Relaxed surfaces of YIr3B2 (P6/mmm)

Miller indices refer to the conventional cell with roughly a = 5.4 Å, c = 3.1 Å. A slab's termination, or an adsorbate's site, needn't be the most stable one. Unless it was free, the lattice is the bulk crystal's, which may come from another functional.

A (11-21) slab (24 B, 36 Ir and 12 Y atoms), relaxed in LDA:
72
Lattice="8.2096 0 0 0 9.3186 0 0 0 27.4913" pbc="T T F"
Ir 1.011 0 8.153
B 6.2 2.765 8.495
B 6.2 6.553 8.495
Y 5.819 0 8.589
B 2.156 1.744 8.584
B 2.156 7.575 8.584
Y 1.515 4.659 8.678
Ir 8.176 2.232 8.829
Ir 8.176 7.086 8.829
Ir 4.17 2.425 8.857
Ir 4.17 6.893 8.857
Ir 6.858 4.659 9.301
Ir 3.143 0 9.784
B 0.076 3.331 10.625
B 0.076 5.987 10.625
B 4.233 1.621 10.708
Ir 2.131 2.344 10.721
Ir 2.131 6.974 10.721
B 4.233 7.698 10.708
Y 8.202 0 10.788
Ir 6.298 2.421 10.756
Y 4.075 4.659 10.77
Ir 6.298 6.898 10.756
Ir 5.364 0 11.689
Ir 1.295 4.659 11.782
Y 2.394 0 12.681
B 6.523 1.575 12.675
Y 6.524 4.659 12.656
B 6.523 7.743 12.675
Ir 4.462 2.314 12.766
Ir 0.338 2.364 12.751
B 2.418 3.072 12.754
B 2.418 6.246 12.754
Ir 0.338 6.955 12.751
Ir 4.462 7.004 12.766
Ir 7.573 0 13.721
Ir 3.558 4.659 13.77
B 0.503 1.587 14.738
Ir 2.583 2.295 14.74
Ir 6.669 2.345 14.725
Ir 2.583 7.023 14.74
Ir 6.669 6.974 14.725
B 0.503 7.732 14.738
Y 4.606 0 14.835
B 4.607 3.084 14.816
Y 0.527 4.659 14.81
B 4.607 6.235 14.816
Ir 1.626 0 15.71
Ir 5.767 4.659 15.802
Y 7.056 0 16.721
Ir 4.832 2.238 16.735
Y 2.928 4.659 16.703
Ir 4.832 7.08 16.735
Ir 0.79 2.315 16.771
B 6.898 3.039 16.784
B 6.898 6.28 16.784
Ir 0.79 7.004 16.771
B 2.845 1.328 16.866
B 2.845 7.991 16.866
Ir 7.988 4.659 17.707
Ir 4.272 0 18.19
Ir 6.961 2.234 18.635
Ir 6.961 7.085 18.635
Ir 2.955 2.427 18.663
Ir 2.955 6.892 18.663
Y 1.406 0 18.813
B 0.765 2.915 18.907
Y 5.311 4.659 18.903
B 0.765 6.403 18.907
B 4.931 1.894 18.996
B 4.931 7.424 18.996
Ir 1.91 4.659 19.339

A (10-11) slab (20 B, 30 Ir and 10 Y atoms), relaxed in LDA:
60
Lattice="6.2096 0 0 1.5481 9.6981 0 0 0 28.2062" pbc="T T F"
Ir 4.588 2.216 8.091
B 6.38 3.142 8.158
B 4.345 8 8.277
Y 3.739 4.862 8.822
Y 1.546 9.579 8.83
Ir 1.965 2.404 8.927
Ir 3.213 0.077 9.077
Ir 0.788 4.903 9.105
Ir 5.959 7.236 9.186
B 1.759 6.773 9.595
B 3.935 1.979 9.947
Ir 3.5 7.655 10.189
Ir 5.943 2.83 10.378
B 1.742 3.702 10.565
B 5.541 8.65 10.697
Y 1.587 0.76 11.481
Ir 2.348 5.612 11.492
Y 5.393 5.589 11.544
Ir 4.707 0.778 11.599
Ir 3.568 3.222 11.627
Ir 7.444 8.046 11.571
B 3.166 7.438 12.346
B 5.482 2.657 12.428
Ir 1.184 3.568 12.808
Ir 5.053 8.381 12.805
B 3.069 4.55 13.247
B 7 9.286 13.278
Y 3.096 1.488 14.103
Ir 6.201 1.488 14.103
Ir 5.028 3.926 14.145
Ir 3.87 6.337 14.103
Y 6.975 6.337 14.103
Ir 2.712 8.749 14.061
B 0.741 3.389 14.928
B 4.672 8.125 14.959
Ir 2.688 4.293 15.401
Ir 6.556 9.107 15.399
B 0.71 0.319 15.778
B 4.575 5.237 15.861
Ir 1.485 2.198 16.607
Ir 6.506 4.628 16.635
Ir 4.172 9.453 16.579
Y 4.606 2.217 16.725
Y 2.348 7.085 16.662
Ir 5.392 7.063 16.714
B 2.2 4.024 17.509
B 5.998 8.973 17.641
Ir 0.249 0.147 17.828
Ir 4.241 5.02 18.017
B 2.257 0.997 18.259
B 5.982 5.901 18.611
Ir 1.782 5.438 19.02
Ir 2.98 2.9 19.129
Ir 6.952 7.771 19.101
Ir 4.227 0.572 19.279
Y 6.195 3.096 19.376
Y 4.002 7.813 19.384
B 3.396 4.675 19.929
B 7.57 9.532 20.048
Ir 1.605 0.76 20.115

A (10-10) slab (6 B, 9 Ir and 3 Y atoms), relaxed in LDA with the first 6 atoms held:
18
Lattice="3.1005 0 0 0 5.3801 0 0 0 27.7248" pbc="T T F"
Ir 1.55 0 12.309
Y 0 2.69 12.309
B 0 0 13.862
Ir 1.55 1.345 14.639
Ir 1.55 4.035 14.639
B 0 2.69 15.415
Ir 1.55 2.69 7.6
Y 0 0 7.868
B 0 2.69 8.95
Ir 1.55 1.364 10
Ir 1.55 4.016 10
B 0 0 10.703
Y 0 0 16.899
Ir 1.55 2.69 16.98
B 0 2.69 18.542
Ir 1.55 1.322 19.275
Ir 1.55 4.058 19.275
B 0 0 19.584

A (20-21) slab (24 B, 36 Ir and 12 Y atoms), relaxed in LDA:
72
Lattice="8.2096 0 0 -3.5258 10.1661 0 0 0 26.4749" pbc="T T F"
Y 4.423 10.03 7.868
B 2.635 3.621 8.314
B 0.727 8.945 8.288
B 6.721 2.301 8.722
Ir 0.651 2.934 8.688
B 4.85 7.404 8.749
Ir 2.705 8.001 8.719
Ir -1.248 8.266 8.681
Ir 5.403 0.508 8.773
Ir 4.591 2.959 8.816
Ir 3.591 5.577 8.787
Y 0.451 5.835 9.343
Y 2.465 0.873 9.409
B 4.831 4.534 10.117
B 3.011 9.559 10.134
Ir 6.828 3.751 10.414
Ir 5.894 6.362 10.401
Ir 7.689 1.244 10.484
Ir 2.715 3.795 10.54
Ir 0.93 8.85 10.502
Ir 5.028 8.86 10.494
B 0.706 3.065 10.699
B -1.1 8.183 10.692
Y 2.862 6.682 11.375
Y 4.663 1.63 11.46
B -1.152 5.286 11.936
B 0.613 0.218 11.985
Ir 1.741 2.035 12.32
Ir 0.844 4.56 12.295
Ir 5.024 4.595 12.307
Ir -0.057 7.091 12.265
Ir -0.911 9.64 12.298
Ir 3.224 9.661 12.306
B 1.163 8.955 12.636
B 2.949 3.861 12.665
Y 7.049 2.46 13.238
Y 5.24 7.497 13.237
B 2.916 1.002 13.839
B 1.13 6.096 13.81
Ir 0.855 0.295 14.169
Ir 4.99 0.316 14.177
Ir 4.136 2.865 14.21
Ir -0.945 5.362 14.168
Ir 3.235 5.397 14.18
Ir 2.338 7.922 14.155
B 5.231 4.67 14.539
B 3.466 9.739 14.49
Y -0.584 8.327 15.015
Y 1.217 3.274 15.1
B 5.179 1.774 15.783
B 3.373 6.891 15.776
Ir 1.364 6.161 15.935
Ir 3.149 1.106 15.973
Ir 7.26 1.096 15.981
Ir 4.599 8.712 15.991
Ir 6.395 3.594 16.073
Ir 5.461 6.205 16.061
B 1.068 0.398 16.341
B -0.752 5.422 16.358
Y 3.628 4.121 17.132
Y 1.614 9.083 17.066
B -0.772 2.552 17.725
Ir 0.488 4.38 17.688
Ir -0.512 6.998 17.659
Ir -1.324 9.448 17.702
Ir 5.327 1.69 17.794
Ir 1.374 1.955 17.756
Ir 3.428 7.023 17.787
B -2.642 7.656 17.753
B 3.352 1.011 18.187
B 1.444 6.336 18.161
Y 4.339 10.093 18.607

A (21-31) slab (28 B, 42 Ir and 14 Y atoms), relaxed in LDA:
84
Lattice="6.2096 0 0 1.531 16.3477 0 0 0 26.019" pbc="T T F"
Ir 4.561 0.715 7.938
B 4.235 16.226 7.982
B 2.574 8.246 8.144
Y 5.419 5.59 8.52
Ir 2.323 6.241 8.509
Y 6.051 14.047 8.514
Ir 2.762 10.194 8.629
Ir 3.169 14.53 8.595
Ir 2.09 1.954 8.652
B 1.634 4.142 8.727
B 2.326 12.439 8.759
Ir 6.063 2.975 9.305
B 4.795 10.3 9.259
Ir 6.713 11.315 9.271
B 4.112 2.077 9.353
Ir 4.007 8.219 9.78
Ir 3.5 4.068 9.91
Y 6.838 8.259 9.853
Ir 4.201 12.311 9.865
Ir 3.166 0.099 10.14
Y 7.728 16.321 10.115
B 3.18 6.234 10.313
B 3.885 14.456 10.505
Ir 1.205 5.184 10.728
Ir 1.914 13.406 10.749
B 5.502 4.177 10.933
B 6.199 12.399 10.961
Ir 5.033 6.262 11.408
Ir 5.332 10.364 11.383
Y 2.257 10.372 11.485
Ir 5.792 14.448 11.533
Y 1.584 2.18 11.578
Ir 4.662 2.236 11.568
B 4.585 8.395 11.855
B 3.967 0.215 12.113
Ir 2.682 7.353 12.109
B 0.745 6.401 12.428
Ir 3.511 15.606 12.357
B 1.579 14.586 12.576
Ir 6.534 8.475 12.882
Y 3.096 4.414 13.009
Ir 6.201 4.414 13.009
Y 3.862 12.588 13.009
Ir 6.967 12.588 13.009
Ir 5.868 0.354 13.137
B 6.145 10.591 13.443
B 5.447 2.428 13.591
Ir 4.212 9.571 13.662
Ir 3.511 1.476 13.91
B 2.226 8.614 13.906
B 1.608 0.434 14.164
Y 4.608 6.649 14.441
Ir 1.53 6.592 14.451
Ir 1.932 10.728 14.486
Y 5.466 14.805 14.534
Ir 1.16 2.567 14.611
Ir 2.392 14.812 14.636
B 0.691 4.652 15.086
B 1.525 12.778 15.058
Ir 4.987 3.645 15.291
Ir 5.81 11.77 15.269
B 3.839 10.721 15.514
B 3.013 2.595 15.706
Ir 3.026 8.73 15.879
Y 6.205 8.855 15.904
Ir 2.693 4.761 16.109
Ir 2.185 0.609 16.239
Y 5.564 0.57 16.166
Ir 3.522 12.865 16.154
Ir 6.339 5.854 16.714
B 2.08 6.752 16.666
Ir 7.22 13.862 16.748
B 2.928 14.877 16.76
B 4.558 4.687 17.292
B 5.398 12.737 17.26
Ir 4.103 6.874 17.367
Ir 4.554 10.647 17.424
Ir 4.961 14.983 17.39
Ir 3.87 2.588 17.51
Y 0.773 3.238 17.499
Y 1.673 11.129 17.505
B 3.618 0.582 17.875
B 3.489 8.95 18.037
Ir 1.632 8.113 18.081

A (30-31) slab (32 B, 48 Ir and 16 Y atoms), relaxed in LDA:
96
Lattice="10.7454 0 0 -2.6938 10.4176 0 0 0 26.409" pbc="T T F"
Ir 8.82 2.256 7.709
B 6.88 1.738 8.276
B 2.98 3.218 8.325
B 1.379 9.095 8.305
Y 10.535 0.01 8.497
Y 9.13 5.062 8.454
Ir 3.231 7.738 8.498
Ir 5.608 0.034 8.563
Ir 4.926 2.621 8.597
Ir 4.131 5.263 8.593
B 5.124 7.105 8.807
Ir 1.075 3.05 9.048
Ir -0.362 8.26 9.048
B 9.741 2.509 9.438
B 8.346 7.735 9.401
Y 2.827 0.723 9.586
B 4.304 9.227 9.575
B 5.593 4.236 9.671
Ir 8.12 0.684 9.772
Ir 7.468 3.243 9.808
Y 1.316 5.899 9.764
Ir 6.818 5.991 9.752
Ir 6.342 8.471 9.824
Ir 3.449 3.694 10.544
Ir 2.096 8.87 10.514
B 1.425 3.168 11.048
Ir -1.414 6.59 11.022
B 0.082 8.344 11.019
Ir 0.032 1.422 11.085
Ir -0.688 3.975 11.061
B 8.089 4.859 11.087
Ir -1.959 9.219 11.1
B 6.787 10.114 11.123
Y 5.353 1.381 11.219
Y 3.966 6.596 11.23
Ir 6.089 4.368 11.829
Ir 4.763 9.513 11.81
B 1.366 0.336 12.446
Ir 2.617 2.08 12.512
Y 8.084 2.051 12.499
Ir 1.941 4.686 12.526
B -0.051 5.581 12.453
Ir 1.27 7.282 12.487
B 2.73 9.014 12.515
Ir 0.639 9.889 12.496
B 4.038 3.826 12.561
Y 6.693 7.293 12.607
Ir 8.707 5.019 13.201
Ir 7.386 10.257 13.208
B 4.004 1.032 13.848
Y -1.345 7.982 13.802
Ir 6.101 0.172 13.883
Y -0.042 2.807 13.91
Ir 5.425 2.778 13.897
Ir 4.709 5.386 13.913
B 2.618 6.261 13.894
Ir 4.079 7.993 13.922
B 6.676 4.522 13.963
B 5.399 9.695 13.956
Ir 1.952 0.49 14.58
Ir 0.585 5.762 14.599
Y 2.689 3.477 15.19
Y 1.382 8.68 15.179
B 10.699 -0.001 15.322
Ir 8.73 0.883 15.348
Ir 8.01 3.436 15.324
B 9.307 5.161 15.286
Ir 7.307 6.056 15.309
B 6.616 1.69 15.361
B 5.266 6.931 15.39
Ir 6.762 8.686 15.387
Ir 4.593 1.164 15.865
Ir 3.252 6.405 15.895
Ir 0.574 1.615 16.601
Ir -0.078 4.174 16.637
Ir -0.994 6.805 16.585
Y 4.032 9.377 16.645
B 2.449 0.622 16.738
Ir -1.47 9.284 16.657
Y 5.215 4.135 16.823
B 1.044 6.049 16.834
B 9.046 2.349 16.971
B 7.748 7.541 17.008
Ir 6.966 1.808 17.361
Ir 5.71 7.015 17.361
B 0.224 8.17 17.602
Ir 3.116 2.237 17.812
Ir 2.434 4.823 17.846
Ir 1.217 10.012 17.816
Y 8.252 4.848 17.912
Ir 2.117 7.537 17.911
Y 6.964 10.214 17.955
B 5.062 1.64 18.084
B 1.162 3.12 18.133
B 3.969 6.18 18.104
Ir 9.968 2.602 18.7

A (11-21) slab (12 B, 18 Ir and 6 Y atoms), relaxed in LDA with the first 12 atoms held:
36
Lattice="6.2096 0 0 -0.7826 6.16 0 0 0 26.4754" pbc="T T F"
Ir 3.488 0.434 11.714
B 5.427 1.461 11.714
Ir -0.009 3.514 11.714
Y 3.096 3.514 11.714
B 0.766 5.568 11.714
Ir 1.157 1.313 12.73
B 3.096 1.165 13.746
Ir 5.036 2.192 13.746
B 0.766 3.218 13.746
Ir 1.54 5.272 13.746
Y 4.644 5.272 13.746
Ir 2.705 3.07 14.762
B 4.358 2.045 7.568
B 1.48 4.581 7.568
Y 5.26 5.971 7.695
Ir 3.296 0.281 7.88
Ir -0.136 3.305 7.88
Ir 3.324 3.773 8.28
B 5.219 3.91 9.646
B 3.221 5.67 9.646
Y 1.507 1.711 9.762
Ir 4.647 1.853 9.753
Ir 1.253 4.843 9.753
Ir 5.074 5.759 10.712
Ir 3.836 0.809 15.742
Y 0.793 0.9 15.727
Ir 0.319 3.908 15.742
B 4.603 2.814 15.82
B 2.211 4.921 15.82
Ir 4.172 4.736 16.724
Ir 5.415 2.404 17.681
Ir 1.703 5.675 17.681
B 4.32 0.448 17.943
Y 2.432 2.761 17.854
B -0.1 4.342 17.943
Ir 0.144 0.163 18.426

A (21-31) slab (14 B, 21 Ir and 7 Y atoms), relaxed in LDA with the first 16 atoms held:
42
Lattice="6.2096 0 0 0.7655 8.1739 0 0 0 25.7638" pbc="T T F"
B 5.427 4.196 10.968
Y 1.548 2.207 11.478
Ir 4.653 2.207 11.478
Ir 5.036 6.294 11.478
B 3.879 0.218 11.989
Ir 2.705 7.398 12.244
B 0.766 6.403 12.499
Ir 5.818 0.327 13.009
Y 3.096 4.414 13.009
Ir 6.201 4.414 13.009
B 5.427 2.425 13.52
Ir 3.488 1.431 13.775
B 1.548 0.437 14.03
Ir 1.157 2.535 14.541
Ir 1.54 6.622 14.541
Y 4.644 6.622 14.541
Ir 4.418 0.735 7.823
B 3.294 8.096 7.917
Y 5.27 5.815 8.496
Ir 2.391 6.273 8.522
Ir 2.051 1.991 8.615
B 1.596 4.213 8.732
B 4.102 2.148 9.233
Ir 6.023 3.081 9.266
Y 6.184 0.018 9.929
Ir 3.47 4.104 9.922
Ir 3.14 0.059 10.026
B 3.115 6.266 10.415
Ir 1.155 5.205 10.715
B 0.717 4.617 15.061
Ir 5.005 3.596 15.261
B 3.024 2.569 15.611
Y 5.528 0.606 16.034
Ir 2.177 0.574 16.124
Ir 2.725 4.724 16.12
Ir 6.436 5.763 16.721
B 2.14 6.755 16.672
B 4.613 4.617 17.276
Ir 3.863 2.545 17.445
Ir 4.162 6.806 17.362
Y 0.812 3.151 17.456
B 3.617 0.571 17.815
